Relaxed structures from a DFT study of these cases:
- a C vacancy near the interface of SiO2 on the polar faces of 4H-SiC
- a C vacancy with 4 N in place of 4 Si beside it near the interface of SiO2 on the polar faces of 4H-SiC

They can include metastable forms and reference structures, such as a clean host or a free molecule. Learned potentials proposed many of the starting structures, and made any amorphous part.

A periodic cell (C90H8N4O63Si116, charge +2), relaxed in r2SCAN:
281
Lattice="11.0972 0 0 -0.4268 11.089 0 -0.8096 0.6209 25.9901" pbc="T T T"
C 4.051 4.658 0.522
C 3.16 7.652 0.649
C 4.929 1.655 0.663
C 6.148 6.891 0.725
C 8.268 9.055 0.726
C 10.841 0.14 0.789
C 7.953 1.069 0.761
C 1.875 2.407 0.786
C 10.003 3.077 0.816
C 7.025 3.919 0.804
C 0.963 5.327 0.756
C 9.178 6.096 0.843
C 0.175 8.317 0.836
C 5.296 9.842 0.808
C 2.308 10.589 0.784
Si 3.62 2.922 1.236
Si 2.746 5.879 1.184
Si 5.727 5.159 1.306
Si 4.867 8.112 1.349
Si 7.026 10.348 1.285
Si 1.447 0.686 1.398
Si 6.587 2.202 1.361
Si 0.596 3.604 1.405
Si 8.731 4.346 1.411
Si 7.844 7.35 1.371
Si 1.888 8.846 1.363
Si 9.973 9.528 1.398
Si 4.025 11.07 1.375
Si 9.625 1.391 1.517
Si -0.232 6.613 1.462
C 3.612 2.924 3.182
C 5.719 5.143 3.221
C 2.744 5.871 3.159
C 4.869 8.104 3.247
C 7.025 10.34 3.218
C 1.456 0.694 3.292
C 6.585 2.182 3.26
C 0.612 3.632 3.3
C 8.729 4.386 3.297
C -0.226 6.599 3.326
C 7.866 7.349 3.266
C 1.897 8.834 3.266
C 9.991 9.55 3.294
C 4.026 11.066 3.267
C 9.591 1.414 3.365
Si 5.301 3.419 3.841
Si 2.336 4.151 3.833
Si 4.441 6.375 3.845
Si 6.165 0.458 3.87
Si 3.171 1.206 3.859
Si 8.288 2.66 3.908
Si 10.441 4.87 3.919
Si 7.429 5.624 3.875
Si 1.493 7.101 3.88
Si 9.574 7.831 3.913
Si 6.582 8.603 3.86
Si 3.598 9.339 3.885
Si 0.61 10.053 3.908
Si 8.713 10.777 3.925
Si 0.198 1.917 3.952
C 6.162 0.453 5.778
C 3.169 1.205 5.785
C 0.185 1.913 5.849
C 8.281 2.659 5.807
C 5.303 3.417 5.764
C 2.346 4.143 5.777
C 10.444 4.87 5.811
C 7.431 5.624 5.783
C 4.447 6.385 5.765
C 1.496 7.102 5.795
C 9.577 7.833 5.805
C 6.579 8.603 5.776
C 3.6 9.349 5.798
C 0.614 10.059 5.821
C 8.705 10.78 5.822
Si 3.622 2.906 6.341
Si 1.475 0.692 6.445
Si 9.55 1.415 6.425
Si 6.563 2.17 6.375
Si 0.64 3.642 6.412
Si 8.722 4.388 6.393
Si 5.712 5.151 6.377
Si 2.765 5.867 6.411
Si -0.219 6.606 6.399
Si 7.854 7.36 6.388
Si 4.875 8.118 6.406
Si 1.908 8.835 6.43
Si 9.997 9.558 6.429
Si 6.996 10.314 6.437
Si 4.033 11.078 6.39
C 4.501 0.216 8.325
C 9.507 1.421 8.318
C 6.336 2.148 8.316
N 3.748 2.781 8.274
C 0.705 3.624 8.302
C 8.72 4.36 8.275
C 5.684 5.137 8.278
C 2.777 5.802 8.32
C -0.21 6.609 8.279
C 7.841 7.367 8.27
C 4.861 8.159 8.314
C 1.94 8.856 8.334
C 9.998 9.571 8.321
C 1.502 0.708 8.374
C 6.975 10.337 8.37
C 4.904 1.693 8.501
Si 10.046 3.115 8.877
Si 6.953 3.905 8.862
Si 1.05 5.364 8.942
Si 9.149 6.147 8.854
Si 6.131 6.887 8.916
Si 0.202 8.345 8.934
Si 8.269 9.089 8.938
Si -0.683 11.301 8.945
Si 7.749 0.995 8.973
Si 1.996 2.409 8.995
Si 4.041 4.542 8.971
Si 3.192 7.574 8.956
Si 5.248 9.918 9.008
Si 2.419 10.604 9.005
N 7.046 4.082 10.578
C 10.039 3.11 10.728
C 9.153 6.155 10.702
C 1.03 5.361 10.84
C 6.109 6.818 10.8
C 3.175 7.532 10.849
C 0.181 8.33 10.817
C 8.231 9.093 10.832
C -0.605 11.313 10.824
C 2.089 2.533 10.926
C 3.947 4.416 10.907
C 2.543 10.503 10.942
C 7.772 1.044 11.003
C 5.113 9.857 10.968
Si 8.707 4.389 11.091
Si 1.606 0.71 11.435
Si 5.766 5.023 11.354
Si -0.268 6.588 11.421
Si 7.84 7.301 11.42
Si 10.005 9.574 11.432
Si 9.643 1.455 11.524
Si 0.605 3.648 11.479
Si 2.742 5.811 11.479
Si 4.856 8.037 11.511
Si 1.904 8.779 11.46
Si 6.912 10.265 11.527
N 3.389 3.092 11.58
N 3.955 10.666 11.627
C 6.883 1.756 11.808
C 8.694 4.301 12.812
C 1.458 0.66 13.249
C 6.623 2.068 13.156
C 3.514 2.933 13.154
C 5.823 5.024 13.199
C 3.985 10.866 13.177
C -0.31 6.519 13.315
C 7.878 7.243 13.31
C 1.852 8.752 13.317
C 10.001 9.551 13.291
C 0.535 3.616 13.405
C 2.763 5.835 13.366
C 4.906 7.998 13.437
C 7.006 10.232 13.376
C 9.592 1.434 13.466
Si 5.292 3.342 13.73
Si 3.168 1.121 13.779
Si 10.164 4.78 13.841
Si 7.611 5.405 13.8
Si 8.38 2.857 13.904
Si 4.541 6.229 13.908
Si 1.396 7.038 13.932
Si 9.577 7.8 13.872
Si 0.618 10.026 13.894
Si 5.671 11.404 13.894
Si 0.248 1.869 14.017
Si 2.217 4.178 14.019
Si 6.643 8.473 14.019
Si 3.526 9.14 14.049
Si 8.722 10.757 13.97
C 8.69 4.393 15.149
O 3.05 1.043 15.429
O 5.394 3.432 15.377
H 1.242 7.101 15.379
O 5.925 0.474 15.486
O 4.831 6.014 15.508
O 9.535 7.939 15.495
O 0.729 10.228 15.522
O 1.968 4.424 15.635
O 6.991 8.537 15.636
O 8.718 10.512 15.59
O 0.522 1.668 15.657
O 3.325 8.892 15.664
Si 1.656 0.556 16.179
H 8.678 4.426 16.234
Si 8.491 8.998 16.169
Si 5.176 4.694 16.405
Si 6.172 0.724 17.082
H 10.434 1.701 17.116
Si 2.419 5.04 17.085
O 2.513 6.653 17.067
Si 3.086 8.173 17.128
O 7.426 1.733 17.245
O 3.88 4.383 17.312
O 6.31 5.017 17.499
O 4.854 1.43 17.715
O 8.807 8.96 17.719
O 6.04 10.359 17.746
O 4.547 8.13 17.791
O 1.382 11.475 17.77
O 9.982 1.419 17.921
O 2.056 9.012 18.05
Si 8.587 2.093 18.337
O 1.53 4.523 18.325
O 8.758 3.717 18.439
O 8.983 6.442 18.634
Si 5.608 9.032 18.597
Si 8.436 7.946 18.925
Si 1.513 10.281 18.911
O 6.821 8.036 18.977
Si 4.543 2.16 19.144
Si 5.9 4.947 19.119
O 2.985 2.546 19.31
O 5.477 3.425 19.41
Si 8.722 5.027 19.406
H 4.856 5.902 19.473
O 0.077 10.048 19.605
O 8.121 1.43 19.739
Si 1.881 3.659 19.674
O 7.228 5.193 20.005
O 4.941 9.531 19.964
O 2.552 10.578 20.134
O 0.516 2.959 20.192
O 4.988 1.104 20.267
O 9.107 8.528 20.258
O 9.783 4.824 20.599
Si 4.095 10.705 20.659
Si -0.985 9.683 20.78
O 2.417 4.626 20.888
Si 8.643 1.137 21.242
Si -0.538 3.57 21.279
O 9.225 10.953 21.253
O 9.5 2.439 21.709
O 1.049 6.689 21.767
O -0.195 9.042 22.045
O 7.335 0.903 22.192
Si 1.628 5.228 22.181
O 4.526 10.624 22.219
O 0.374 4.207 22.484
Si 0.206 7.656 22.754
Si 5.61 11.508 23.06
O 9.971 6.833 23.226
O 2.508 5.475 23.524
O 5.191 1.554 23.816
O 1.151 7.941 24.049
O 8.82 4.503 24.136
O 9.751 2.067 24.342
O 4.159 3.722 24.261
O 5.063 6.024 24.33
O 3.935 8.225 24.296
O 6.679 8.265 24.31
O 6.154 10.675 24.327
O 2.606 1.628 24.398
O 2.381 10.154 24.364
O 8.705 10.403 24.36
O -0.011 11.273 24.359
Si 9.59 5.917 24.494
Si 3.673 5.19 24.613
Si 4.081 2.218 24.754
Si 5.313 7.543 24.838
Si 2.435 8.595 24.778
Si 7.312 9.695 24.854
Si 1.489 11.357 24.923
Si 9.62 11.66 24.905
Si 8.785 3.158 25.068
O -0.098 5.688 25.319
O 7.429 2.176 25.355
O 8.561 6.811 25.389
H 0.976 3.038 25.68
H 6.248 4.53 25.699
H -0.655 8.888 25.73
H 4.455 10.474 25.704

A periodic cell (C90H8N4O63Si116, charge +3, net moment 1 μB), relaxed in r2SCAN:
281
Lattice="11.0972 0 0 -0.4268 11.089 0 -0.8096 0.6209 25.9901" pbc="T T T"
C 4.048 4.656 0.512
C 3.158 7.652 0.637
C 4.925 1.653 0.657
C 0.959 5.326 0.742
C 6.145 6.888 0.717
C 8.267 9.051 0.717
C 10.839 0.138 0.781
C 7.949 1.066 0.753
C 1.871 2.406 0.776
C 9.997 3.074 0.804
C 7.021 3.917 0.797
C 9.176 6.094 0.832
C 0.174 8.315 0.826
C 5.293 9.841 0.801
C 2.305 10.588 0.775
Si 3.615 2.922 1.222
Si 2.742 5.879 1.166
Si 6.582 2.201 1.347
Si 5.721 5.156 1.293
Si 4.864 8.108 1.333
Si 1.887 8.845 1.347
Si 7.026 10.344 1.265
Si 1.445 0.686 1.386
Si 0.589 3.603 1.389
Si 8.727 4.343 1.396
Si -0.234 6.61 1.447
Si 7.841 7.346 1.357
Si 9.972 9.526 1.384
Si 4.02 11.069 1.361
Si 9.624 1.389 1.504
C 2.737 5.873 3.143
C 3.602 2.927 3.177
C 5.712 5.139 3.216
C 4.867 8.1 3.24
C 7.026 10.333 3.207
C 1.455 0.696 3.287
C 6.579 2.181 3.258
C 0.602 3.631 3.285
C 8.722 4.382 3.288
C -0.23 6.597 3.314
C 7.864 7.343 3.256
C 1.895 8.835 3.257
C 9.991 9.547 3.284
C 4.022 11.066 3.265
C 9.588 1.411 3.359
Si 6.169 0.449 3.836
Si 5.286 3.418 3.834
Si 2.32 4.159 3.82
Si 4.432 6.37 3.831
Si 6.582 8.595 3.843
Si 3.166 1.216 3.851
Si 0.197 1.92 3.94
Si 8.288 2.658 3.887
Si 10.434 4.87 3.903
Si 7.422 5.62 3.862
Si 1.487 7.101 3.865
Si 9.571 7.828 3.898
Si 3.596 9.334 3.862
Si 0.609 10.054 3.895
Si 8.715 10.772 3.91
C 2.319 4.161 5.741
C 6.174 0.438 5.762
C 3.172 1.218 5.797
C 0.185 1.914 5.843
C 8.28 2.65 5.809
C 5.279 3.407 5.777
C 10.428 4.872 5.798
C 7.422 5.615 5.773
C 4.439 6.377 5.756
C 1.487 7.112 5.782
C 9.573 7.831 5.794
C 6.581 8.592 5.767
C 3.603 9.342 5.798
C 0.616 10.061 5.811
C 8.71 10.772 5.814
Si 6.559 2.164 6.278
Si 4.038 11.075 6.285
Si 1.477 0.691 6.436
Si 9.561 1.402 6.415
Si 3.568 2.948 6.4
Si 0.624 3.654 6.403
Si 8.714 4.388 6.383
Si 5.706 5.141 6.368
Si 2.747 5.874 6.401
Si -0.225 6.606 6.386
Si 7.857 7.346 6.376
Si 4.882 8.097 6.39
Si 1.901 8.837 6.42
Si 10.005 9.549 6.417
Si 7.014 10.289 6.421
N 3.486 3.018 8.196
C 9.545 1.399 8.315
C 0.639 3.641 8.294
C 8.697 4.337 8.268
C 5.664 5.094 8.267
C 2.75 5.857 8.312
C -0.218 6.611 8.268
C 7.846 7.337 8.262
C 4.874 8.107 8.303
C 1.956 8.872 8.329
C 10.019 9.561 8.313
C 1.542 0.721 8.362
C 6.42 2.042 8.356
C 7.011 10.286 8.368
C 4.175 11.227 8.354
C 5.32 1.271 8.507
Si 10.037 3.115 8.878
Si 6.956 3.919 8.874
Si 3.967 4.551 8.934
Si 1.036 5.37 8.933
Si 9.153 6.129 8.851
Si 6.145 6.838 8.914
Si 0.212 8.336 8.93
Si 8.309 9.041 8.937
Si -0.637 11.284 8.946
Si 7.881 0.885 9.027
Si 1.978 2.474 8.954
Si 3.184 7.573 8.954
Si 5.339 9.772 9.039
Si 2.406 10.59 9.017
N 7.049 4.048 10.578
C 10.047 3.092 10.728
C 9.163 6.133 10.697
C 1.036 5.353 10.834
C 6.125 6.794 10.795
C 3.19 7.522 10.845
C 0.2 8.317 10.811
C 8.259 9.063 10.829
C -0.578 11.297 10.82
C 2.089 2.532 10.903
C 3.946 4.415 10.886
C 2.581 10.497 10.931
C 7.835 0.997 10.997
C 5.144 9.819 10.971
Si 8.72 4.367 11.097
Si 5.757 5.003 11.348
Si 1.627 0.718 11.426
Si -0.256 6.573 11.422
Si 7.856 7.273 11.425
Si 10.03 9.558 11.435
Si 9.679 1.438 11.538
Si 0.616 3.64 11.475
Si 2.749 5.799 11.475
Si 4.87 8.002 11.523
Si 1.923 8.764 11.457
Si 6.948 10.227 11.539
N 3.408 3.073 11.551
N 3.993 10.672 11.602
C 6.917 1.711 11.809
C 8.71 4.288 12.814
C 6.667 2.058 13.143
C 3.531 2.919 13.136
C 1.48 0.647 13.237
C 5.837 5.002 13.19
C 4.01 10.855 13.162
C -0.295 6.507 13.313
C 7.893 7.223 13.31
C 1.871 8.743 13.309
C 10.021 9.537 13.289
C 0.55 3.605 13.399
C 2.777 5.824 13.361
C 4.924 7.976 13.438
C 7.028 10.21 13.379
C 9.619 1.419 13.475
Si 5.306 3.322 13.721
Si 3.187 1.109 13.769
Si 10.182 4.767 13.843
Si 7.624 5.385 13.803
Si 8.406 2.844 13.906
Si 4.555 6.206 13.91
Si 1.412 7.027 13.931
Si 9.594 7.785 13.875
Si 0.638 10.017 13.89
Si 5.691 11.382 13.891
Si 0.274 1.858 14.019
Si 2.232 4.165 14.012
Si 6.661 8.45 14.027
Si 3.544 9.124 14.047
Si 8.747 10.742 13.977
C 8.704 4.37 15.15
O 3.078 1.022 15.416
O 5.412 3.407 15.363
H 1.254 7.099 15.377
O 5.949 0.471 15.475
O 4.855 5.987 15.502
O 9.552 7.925 15.494
O 0.749 10.22 15.514
O 1.983 4.41 15.623
O 7.01 8.518 15.639
O 8.736 10.494 15.592
O 0.559 1.663 15.652
O 3.343 8.88 15.656
Si 1.684 0.543 16.178
H 8.692 4.403 16.236
Si 8.51 8.982 16.177
Si 5.194 4.665 16.402
O 2.535 6.635 17.049
Si 6.191 0.714 17.081
H 10.473 1.719 17.148
Si 2.434 5.022 17.079
Si 3.098 8.158 17.127
O 7.447 1.72 17.233
O 3.892 4.355 17.297
O 6.327 4.987 17.492
O 4.873 1.42 17.71
O 8.83 8.948 17.722
O 6.056 10.344 17.73
O 4.558 8.122 17.788
O 1.406 11.459 17.765
O 9.997 1.4 17.923
O 2.057 8.992 18.035
Si 8.602 2.081 18.334
O 1.542 4.507 18.315
O 8.778 3.704 18.429
O 9 6.427 18.625
Si 5.626 9.02 18.591
Si 8.453 7.929 18.925
Si 1.524 10.26 18.906
O 6.837 8.02 18.961
Si 4.552 2.147 19.141
Si 5.915 4.93 19.116
O 2.994 2.531 19.301
O 5.484 3.412 19.411
Si 8.739 5.013 19.399
H 4.872 5.891 19.457
O 0.085 10.038 19.596
O 8.123 1.418 19.731
Si 1.89 3.644 19.667
O 7.244 5.177 19.997
O 4.969 9.523 19.96
O 2.568 10.547 20.125
O 0.525 2.943 20.184
O 4.993 1.088 20.263
O 9.119 8.511 20.259
O 9.797 4.811 20.592
Si 4.108 10.687 20.653
Si -0.976 9.674 20.773
O 2.423 4.614 20.879
Si 8.648 1.125 21.235
O 9.229 10.94 21.244
Si -0.528 3.554 21.272
O 9.507 2.426 21.701
O 1.052 6.678 21.758
O -0.183 9.039 22.04
O 7.341 0.892 22.188
Si 1.631 5.216 22.169
O 4.533 10.608 22.216
O 0.381 4.192 22.478
Si 0.209 7.648 22.742
Si 5.614 11.498 23.051
O 9.971 6.83 23.215
O 2.509 5.465 23.515
O 5.19 1.544 23.806
O 1.153 7.931 24.042
O 8.811 4.502 24.127
O 9.741 2.064 24.335
O 4.173 3.72 24.26
O 5.064 6.022 24.325
O 3.937 8.227 24.288
O 6.681 8.26 24.303
O 6.155 10.674 24.328
O 2.605 1.631 24.392
O 2.379 10.154 24.354
O 8.708 10.396 24.354
O -0.012 11.275 24.35
Si 9.587 5.914 24.479
Si 3.675 5.186 24.599
Si 4.083 2.214 24.74
Si 5.313 7.542 24.825
Si 2.434 8.593 24.762
Si 7.313 9.69 24.841
Si 1.488 11.358 24.909
Si 9.618 11.658 24.892
Si 8.775 3.156 25.053
O -0.102 5.678 25.308
O 7.418 2.176 25.35
O 8.562 6.809 25.38
H 0.975 3.036 25.67
H 6.241 4.527 25.691
H -0.655 8.887 25.719
H 4.45 10.474 25.697

A periodic cell (C90H8N4O63Si116, charge +3, net moment 1 μB), relaxed in r2SCAN:
281
Lattice="11.0972 0 0 -0.4268 11.089 0 -0.8096 0.6209 25.9901" pbc="T T T"
C 4.05 4.638 0.523
C 3.159 7.631 0.648
C 4.925 1.635 0.661
C 6.147 6.869 0.725
C 8.265 9.033 0.721
C 10.838 0.118 0.784
C 7.95 1.047 0.757
C 1.872 2.387 0.785
C 10.001 3.056 0.814
C 7.023 3.898 0.804
C 0.962 5.308 0.758
C 9.177 6.075 0.844
C 0.173 8.293 0.838
C 5.294 9.819 0.806
C 2.305 10.566 0.781
Si 3.617 2.902 1.23
Si 2.746 5.859 1.181
Si 5.725 5.138 1.302
Si 4.865 8.088 1.346
Si 7.025 10.326 1.276
Si 1.444 0.664 1.39
Si 6.584 2.181 1.353
Si 0.592 3.584 1.401
Si 8.729 4.324 1.407
Si 7.842 7.328 1.366
Si 1.886 8.824 1.358
Si 9.97 9.506 1.39
Si 4.021 11.047 1.367
Si 9.623 1.369 1.51
Si -0.234 6.59 1.463
C 3.608 2.902 3.182
C 5.719 5.12 3.224
C 2.745 5.848 3.167
C 7.023 10.317 3.213
C 1.453 0.671 3.287
C 6.582 2.159 3.258
C 0.608 3.612 3.303
C 8.725 4.363 3.299
C -0.228 6.574 3.333
C 7.864 7.325 3.269
C 4.867 8.078 3.251
C 1.895 8.809 3.267
C 9.989 9.527 3.291
C 4.022 11.041 3.264
C 9.589 1.393 3.362
Si 3.168 1.183 3.849
Si 5.298 3.397 3.834
Si 2.333 4.129 3.828
Si 4.443 6.348 3.849
Si 6.161 0.433 3.857
Si 0.197 1.895 3.942
Si 8.285 2.638 3.9
Si 10.434 4.846 3.921
Si 7.426 5.6 3.874
Si 1.492 7.077 3.879
Si 9.572 7.809 3.908
Si 6.581 8.581 3.853
Si 3.596 9.313 3.88
Si 0.608 10.03 3.9
Si 8.711 10.754 3.915
C 6.157 0.427 5.766
C 3.166 1.18 5.78
C 0.186 1.893 5.842
C 8.276 2.636 5.807
C 5.297 3.392 5.765
C 2.342 4.121 5.779
C 10.432 4.843 5.828
C 7.429 5.598 5.797
C 4.456 6.351 5.789
C 1.494 7.075 5.799
C 9.575 7.81 5.806
C 6.578 8.58 5.776
C 3.599 9.319 5.798
C 0.613 10.035 5.819
C 8.704 10.759 5.816
Si 3.614 2.882 6.328
Si 1.472 0.669 6.433
Si 9.553 1.395 6.407
Si 6.558 2.143 6.353
Si 0.638 3.619 6.407
Si 8.707 4.357 6.402
Si 5.723 5.11 6.393
Si 2.765 5.841 6.412
Si -0.223 6.583 6.396
Si 7.852 7.341 6.383
Si 4.877 8.091 6.405
Si 1.904 8.81 6.423
Si 9.995 9.537 6.419
Si 6.994 10.293 6.422
Si 4.029 11.048 6.375
C 9.515 1.407 8.299
C 6.344 2.102 8.284
N 3.741 2.756 8.273
C 0.706 3.606 8.304
C 8.694 4.322 8.329
C 2.781 5.777 8.33
C -0.218 6.584 8.282
C 7.836 7.345 8.27
C 4.866 8.126 8.321
C 1.934 8.828 8.332
C 9.993 9.552 8.315
C 4.06 11.264 8.305
C 1.496 0.688 8.371
C 5.709 5.076 8.352
C 6.973 10.318 8.36
C 4.882 1.651 8.519
Si 9.139 6.13 8.847
Si 7.77 0.972 8.947
Si 10.062 3.091 8.871
Si 6.944 3.777 8.882
Si 1.05 5.348 8.943
Si 6.138 6.856 8.92
Si 0.193 8.326 8.928
Si 8.264 9.074 8.931
Si -0.689 11.282 8.931
Si 1.994 2.387 8.988
Si 4.032 4.513 8.984
Si 3.192 7.555 8.954
Si 5.245 9.897 8.992
Si 2.406 10.578 8.989
C 10.075 3.101 10.73
C 9.121 6.139 10.694
N 6.996 3.628 10.806
C 1.03 5.362 10.846
C 6.126 6.751 10.802
C 0.163 8.323 10.814
C 8.205 9.113 10.823
C -0.635 11.312 10.815
C 7.721 1.137 10.908
C 2.094 2.527 10.928
C 3.934 4.395 10.929
C 3.178 7.532 10.85
C 2.525 10.499 10.923
C 5.105 9.871 10.951
Si 8.797 4.37 11.119
Si 1.591 0.709 11.432
Si 5.708 4.998 11.423
Si -0.274 6.585 11.429
Si 7.831 7.317 11.425
Si 9.985 9.574 11.426
Si 9.628 1.466 11.511
Si 0.63 3.652 11.492
Si 2.735 5.826 11.495
Si 4.86 8.034 11.515
Si 1.894 8.779 11.456
Si 6.902 10.36 11.495
C 7.009 2.264 11.569
N 3.396 3.087 11.596
N 3.939 10.669 11.594
C 8.716 4.359 12.824
C 6.605 2.192 12.997
C 3.99 10.913 13.135
C 1.447 0.682 13.242
C 3.518 2.957 13.169
C 5.812 5.08 13.235
C -0.311 6.546 13.321
C 7.875 7.281 13.306
C 1.853 8.783 13.31
C 9.995 9.578 13.281
C 7.006 10.29 13.344
C 0.537 3.639 13.413
C 2.762 5.864 13.379
C 4.908 8.037 13.431
C 9.569 1.469 13.451
Si 6.127 0.438 13.783
Si 3.163 1.141 13.775
Si 5.301 3.399 13.753
Si 7.61 5.457 13.809
Si 8.373 2.91 13.875
Si 10.178 4.816 13.868
Si 4.533 6.285 13.934
Si 1.396 7.075 13.94
Si 9.575 7.835 13.872
Si 0.61 10.049 13.891
Si 0.241 1.89 14.019
Si 2.216 4.207 14.038
Si 6.64 8.534 14.005
Si 3.533 9.19 14.037
Si 8.712 10.787 13.958
C 8.663 4.413 15.154
O 5.968 0.653 15.38
O 3.045 1.045 15.42
O 5.406 3.483 15.391
H 1.227 7.137 15.385
O 4.835 6.067 15.522
O 9.532 7.969 15.49
O 0.714 10.247 15.516
O 0.519 1.688 15.649
O 1.962 4.446 15.644
O 6.998 8.585 15.616
O 3.324 8.933 15.646
O 8.723 10.55 15.575
Si 1.648 0.57 16.181
H 8.626 4.42 16.239
Si 8.497 9.04 16.166
Si 5.18 4.747 16.425
Si 6.18 0.795 17.009
O 2.506 6.69 17.04
Si 2.414 5.079 17.095
Si 3.077 8.211 17.116
O 7.448 1.776 17.222
H 10.457 1.765 17.151
O 3.878 4.429 17.312
O 6.316 5.076 17.507
O 6.015 10.397 17.617
O 4.87 1.487 17.676
O 8.835 9.004 17.708
O 4.538 8.167 17.771
O 1.371 11.498 17.767
O 9.989 1.453 17.933
O 2.038 9.041 18.028
Si 8.589 2.126 18.34
O 1.523 4.567 18.33
O 8.755 3.751 18.436
Si 5.617 9.092 18.528
O 8.986 6.477 18.621
Si 8.44 7.984 18.907
O 6.826 8.089 18.904
Si 1.508 10.302 18.911
Si 4.549 2.204 19.114
Si 5.909 4.994 19.133
O 2.988 2.585 19.27
O 5.483 3.467 19.39
Si 8.731 5.064 19.404
H 4.863 5.946 19.489
O 0.079 10.066 19.614
O 8.113 1.448 19.731
Si 1.883 3.684 19.67
O 4.988 9.617 19.9
O 7.24 5.236 20.011
O 2.567 10.592 20.113
O 4.98 1.153 20.245
O 0.52 2.979 20.183
O 9.089 8.562 20.25
O 9.799 4.854 20.587
Si 4.112 10.746 20.627
Si -0.99 9.703 20.784
O 2.425 4.639 20.888
Si 8.641 1.16 21.237
Si -0.534 3.592 21.27
O 9.23 10.98 21.255
O 9.494 2.469 21.694
O 1.05 6.699 21.766
O -0.213 9.043 22.047
O 7.339 0.922 22.192
Si 1.631 5.239 22.18
O 4.538 10.64 22.186
O 0.377 4.218 22.48
Si 0.196 7.657 22.753
Si 5.617 11.506 23.051
O 9.968 6.823 23.227
O 2.508 5.483 23.526
O 5.192 1.538 23.823
O 8.822 4.487 24.137
O 1.138 7.939 24.053
O 9.749 2.046 24.335
O 4.141 3.704 24.256
O 5.067 5.998 24.336
O 3.932 8.198 24.295
O 6.678 8.241 24.309
O 6.154 10.652 24.308
O 2.6 1.609 24.398
O 2.393 10.138 24.365
O 8.704 10.379 24.357
O -0.012 11.246 24.356
Si 9.592 5.902 24.492
Si 3.67 5.175 24.609
Si 4.074 2.2 24.749
Si 5.312 7.521 24.835
Si 2.433 8.576 24.774
Si 7.309 9.674 24.843
Si 1.488 11.334 24.917
Si 9.619 11.637 24.896
Si 8.785 3.138 25.061
O -0.096 5.67 25.32
O 7.429 2.155 25.353
O 8.564 6.793 25.392
H 0.972 3.02 25.679
H 6.246 4.512 25.698
H -0.656 8.859 25.731
H 4.453 10.448 25.702
